Relaxed structures: Ti2Ir6B

One point defect at a time was put into Ti2Ir6B: B vacancy; Ir-on-Ti antisite; Ir vacancy (13-fold site). The perfect cell has 36 atoms. Its lattice was held, and the atoms relaxed.

A neutral B vacancy in Ti2Ir6B (P4/mmm), 36-atom cell, relaxed in r2SCAN:
{"group": "I4/mmm", "cell": {"a": 7.99, "c": 15.578}, "sites": [["B", "2a", 0, 0, 0], ["B", "4c", 0, 0.5, 0], ["Ir", "4e", 0, 0, 0.1311], ["Ir", "4e", 0, 0, 0.3744], ["Ir", "8g", 0, 0.5, 0.1314], ["Ir", "8i", 0, 0.2505, 0], ["Ir", "8j", 0, 0.2405, 0.5], ["Ir", "16n", 0, 0.249, 0.25], ["Ti", "16m", 0.245, 0.245, 0.3691]]}

A neutral B vacancy in Ti2Ir6B (P4/mmm), 36-atom cell, relaxed in PBEsol:
{"group": "I4/mmm", "cell": {"a": 7.962, "c": 15.496}, "sites": [["B", "2a", 0, 0, 0], ["B", "4c", 0, 0.5, 0], ["Ir", "4e", 0, 0, 0.1315], ["Ir", "4e", 0, 0, 0.3743], ["Ir", "8g", 0, 0.5, 0.1318], ["Ir", "8i", 0, 0.2505, 0], ["Ir", "8j", 0, 0.24, 0.5], ["Ir", "16n", 0, 0.2489, 0.25], ["Ti", "16m", 0.2454, 0.2454, 0.3695]]}

A neutral Ir-on-Ti antisite in Ti2Ir6B (P4/mmm), 36-atom cell, relaxed in r2SCAN:
{"group": "I4mm", "cell": {"a": 7.99, "c": 15.578}, "sites": [["B", "8c", 0.2499, 0.2499, 0.0035], ["Ir", "2a", 0, 0, 0.13], ["Ir", "8c", 0.2496, 0.2496, 0.6335], ["Ir", "8c", 0.2497, 0.2497, 0.3696], ["Ir", "8d", 0, 0.2469, 0.7502], ["Ir", "8d", 0, 0.2486, 0.2493], ["Ir", "8d", 0, 0.2505, 0.4987], ["Ir", "8d", 0, 0.2516, 0.9956], ["Ti", "2a", 0, 0, 0.3695], ["Ti", "2a", 0, 0, 0.6315], ["Ti", "2a", 0, 0, 0.8677], ["Ti", "4b", 0, 0.5, 0.1332], ["Ti", "4b", 0, 0.5, 0.3671]]}

A neutral Ir-on-Ti antisite in Ti2Ir6B (P4/mmm), 36-atom cell, relaxed in PBEsol:
{"group": "I4mm", "cell": {"a": 7.962, "c": 15.496}, "sites": [["B", "8c", 0.25, 0.25, 0.0029], ["Ir", "2a", 0, 0, 0.1293], ["Ir", "8c", 0.2499, 0.2499, 0.3691], ["Ir", "8c", 0.25, 0.25, 0.6337], ["Ir", "8d", 0, 0.2468, 0.75], ["Ir", "8d", 0, 0.2483, 0.2494], ["Ir", "8d", 0, 0.2507, 0.4989], ["Ir", "8d", 0, 0.2515, 0.9964], ["Ti", "2a", 0, 0, 0.3698], ["Ti", "2a", 0, 0, 0.6312], ["Ti", "2a", 0, 0, 0.868], ["Ti", "4b", 0, 0.5, 0.1326], ["Ti", "4b", 0, 0.5, 0.3675]]}

A neutral Ir vacancy (13-fold site) in Ti2Ir6B (P4/mmm), 36-atom cell, relaxed in r2SCAN:
{"group": "I4mm", "cell": {"a": 7.99, "c": 15.578}, "sites": [["B", "2a", 0, 0, 0.3087], ["B", "2a", 0, 0, 0.7462], ["B", "4b", 0, 0.5, 0.2493], ["Ir", "2a", 0, 0, 0.1222], ["Ir", "2a", 0, 0, 0.6152], ["Ir", "2a", 0, 0, 0.8779], ["Ir", "4b", 0, 0.5, 0.1165], ["Ir", "4b", 0, 0.5, 0.3802], ["Ir", "8d", 0, 0.2403, 0.2477], ["Ir", "8d", 0, 0.2481, 0.9977], ["Ir", "8d", 0, 0.2481, 0.498], ["Ir", "8d", 0, 0.251, 0.7473], ["Ti", "8c", 0.2451, 0.2451, 0.3818], ["Ti", "8c", 0.2461, 0.2461, 0.1165]]}

A neutral Ir vacancy (13-fold site) in Ti2Ir6B (P4/mmm), 36-atom cell, relaxed in PBEsol:
{"group": "I4mm", "cell": {"a": 7.962, "c": 15.496}, "sites": [["B", "2a", 0, 0, 0.3159], ["B", "2a", 0, 0, 0.7455], ["B", "4b", 0, 0.5, 0.2485], ["Ir", "2a", 0, 0, 0.1223], ["Ir", "2a", 0, 0, 0.6145], ["Ir", "2a", 0, 0, 0.878], ["Ir", "4b", 0, 0.5, 0.1156], ["Ir", "4b", 0, 0.5, 0.3803], ["Ir", "8d", 0, 0.2394, 0.2483], ["Ir", "8d", 0, 0.248, 0.4976], ["Ir", "8d", 0, 0.248, 0.9977], ["Ir", "8d", 0, 0.251, 0.7475], ["Ti", "8c", 0.2454, 0.2454, 0.3806], ["Ti", "8c", 0.2461, 0.2461, 0.1167]]}
